Relaxed structures: PbZr0.75Ti0.25O3/BaZrO3 on BaZrO3(001)

Each layer is strained to the substrate's lattice, and an alloy is one ordered cell. In a superlattice, the layers' middles were held while the interfaces relaxed.

Bulk PbZr0.75Ti0.25O3, strained in its (001) plane, started from a⁻a⁻c⁻ tilts (PbZr0.75Ti0.25O3), relaxed in r2SCAN:
{"group": "P-1", "cell": {"a": 5.947, "b": 5.947, "c": 8.003, "alpha": 90.21, "beta": 90.44, "gamma": 90.0}, "sites": [["O", "2i", 0.071, 0.002, 0.749], ["O", "2i", 0.2472, 0.7456, 0.0425], ["O", "2i", 0.2538, 0.248, 0.0434], ["O", "2i", 0.2572, 0.2566, 0.4636], ["O", "2i", 0.2576, 0.7444, 0.4626], ["O", "2i", 0.4477, 0.5112, 0.7381], ["Pb", "2i", 0.0398, 0.5087, 0.2561], ["Pb", "2i", 0.4875, 0.0235, 0.2586], ["Ti", "1h", 0.5, 0.5, 0.5], ["Zr", "1a", 0, 0, 0], ["Zr", "1b", 0, 0, 0.5], ["Zr", "1e", 0.5, 0.5, 0]]}

A superlattice of the two layers (11 Ba, 72 O, 13 Pb, 3 Ti and 21 Zr atoms), relaxed in r2SCAN:
120
Lattice="5.947 0 0 0 5.947 0 0.1963 -0.0788 49.1279" pbc="T T T"
Zr 0.006 0.047 0.072
O 1.486 1.463 0.106
Zr 3.006 2.931 0.057
O 4.264 4.594 0.059
O 4.469 1.551 0.249
Ba 0.013 3 2.134
O 2.876 3.079 2.128
O 0.016 5.848 2.14
Ba 2.972 5.937 2.138
Zr 5.939 0.002 4.233
O 1.445 1.518 4.215
O 4.42 1.468 4.167
Zr 2.962 2.982 4.227
O 4.466 4.443 4.247
O 1.495 4.489 4.303
Ba 2.971 0.005 6.32
O 5.914 0.03 6.321
O 2.984 2.947 6.318
Ba 5.942 2.975 6.32
Zr 5.947 0 8.411
O 1.487 1.487 8.405
O 4.46 1.487 8.416
Zr 2.974 2.974 8.411
O 1.487 4.46 8.405
O 4.46 4.46 8.416
Ba 2.973 0 10.513
O 5.954 0 10.513
O 2.966 2.973 10.513
Ba 5.947 2.973 10.513
Zr 5.947 0 12.616
O 1.487 1.487 12.621
O 4.46 1.487 12.611
Zr 2.974 2.974 12.616
O 1.487 4.46 12.621
O 4.46 4.46 12.611
Ba 2.974 0 14.718
O 5.94 0 14.718
O 2.981 2.974 14.718
Ba 5.947 2.974 14.718
Zr 5.953 0.001 16.801
O 1.469 1.509 16.783
O 4.44 1.456 16.81
Zr 2.978 2.974 16.802
O 4.496 4.429 16.827
O 1.521 4.484 16.79
Ba 2.967 0.019 18.905
O 6.013 0.004 18.891
O 2.957 2.938 18.895
Ba 5.958 2.977 18.882
O 4.567 1.542 20.91
O 1.436 4.355 20.946
O 4.474 4.457 20.95
Zr 5.926 0.003 20.963
O 1.609 1.377 21.012
Zr 2.988 3.009 20.969
Ba 5.944 3.018 23.039
O 0.197 0.015 23.053
Pb 2.698 0.316 23.076
O 3.004 2.754 23.067
Zr 5.906 0.031 25.106
O 1.684 1.278 25.067
Zr 3.03 3.059 25.129
O 1.362 4.228 25.083
O 4.464 4.473 25.079
O 4.575 1.541 25.206
O 0.296 5.689 27.145
Pb 2.838 0.407 27.177
O 2.751 2.79 27.218
Pb 0.301 3.289 27.154
O 4.395 1.466 28.961
O 4.443 4.36 28.954
Zr 5.858 0.132 29.125
Ti 3.138 3.129 29.148
O 1.567 1.304 29.275
O 1.546 4.218 29.285
Pb 2.882 0.321 31.008
O 3.259 2.794 31.035
Pb 0.296 3.24 31.072
O 5.711 5.689 31.104
O 1.543 1.483 32.786
O 1.583 4.444 32.781
Zr 6.023 -0.03 33.129
Zr 3.049 2.943 33.129
O 4.515 1.443 33.476
O 4.555 4.403 33.471
O 0.516 -0.045 35.136
Pb 3.141 0.081 35.195
O 2.751 2.88 35.224
Pb 5.803 2.98 35.179
O 4.519 1.482 36.835
O 4.521 4.383 36.827
Zr 6.053 -0.042 37.128
Ti 3.079 2.931 37.128
O 1.637 1.479 37.43
O 1.64 4.38 37.422
O 3.408 2.982 39.033
O 5.643 -0.04 39.121
Pb 0.355 2.882 39.078
Pb 3.018 5.781 39.062
O 1.623 1.427 40.836
O 1.493 4.33 40.878
Zr 6.097 -0.01 41.091
Zr 3.204 2.883 41.097
O 4.406 4.547 41.274
O 4.598 1.467 41.363
Pb 3.476 5.702 43.128
O 2.839 3.089 43.212
O 5.999 5.703 43.166
Pb 0.481 3.195 43.3
O 4.545 1.546 45.016
Ti 3.283 2.855 45.1
O 4.356 4.446 45.098
Zr 0.286 0.123 45.164
O 1.636 1.579 45.183
O 1.427 4.368 45.238
O 3.028 3.043 47.055
Pb 0.592 3.118 47.089
Pb 3.431 5.534 47.124
O 5.803 5.831 47.14
O 1.518 4.296 49.088
